Relaxed point defects in TbZrSc2P4 (I4/mmm)

Each is one defect in a periodic cell, named by the atoms that it adds and removes. Nearby atoms may have rearranged, and its site needn't be the most stable one. Unless it was free, the lattice is the bulk crystal's, which may come from another functional.

One interstitial H atom (HP4Sc2TbZr), relaxed in r2SCAN with the lattice free:
9
Lattice="-5.4307 -0.0337 -0.0328 5.397 -5.397 0.0655 -13.4596 13.4597 5.2565" pbc="T T T"
Tb 0.021 -0.023 0.041
P 0.014 -2.744 0.088
P -2.689 -0.05 0.055
Zr 2.748 -2.75 0.159
H -4.529 4.527 2.014
Sc -5.364 2.639 2.722
P -2.651 2.649 2.7
Sc -8.072 5.329 2.689
P -5.427 5.425 2.835
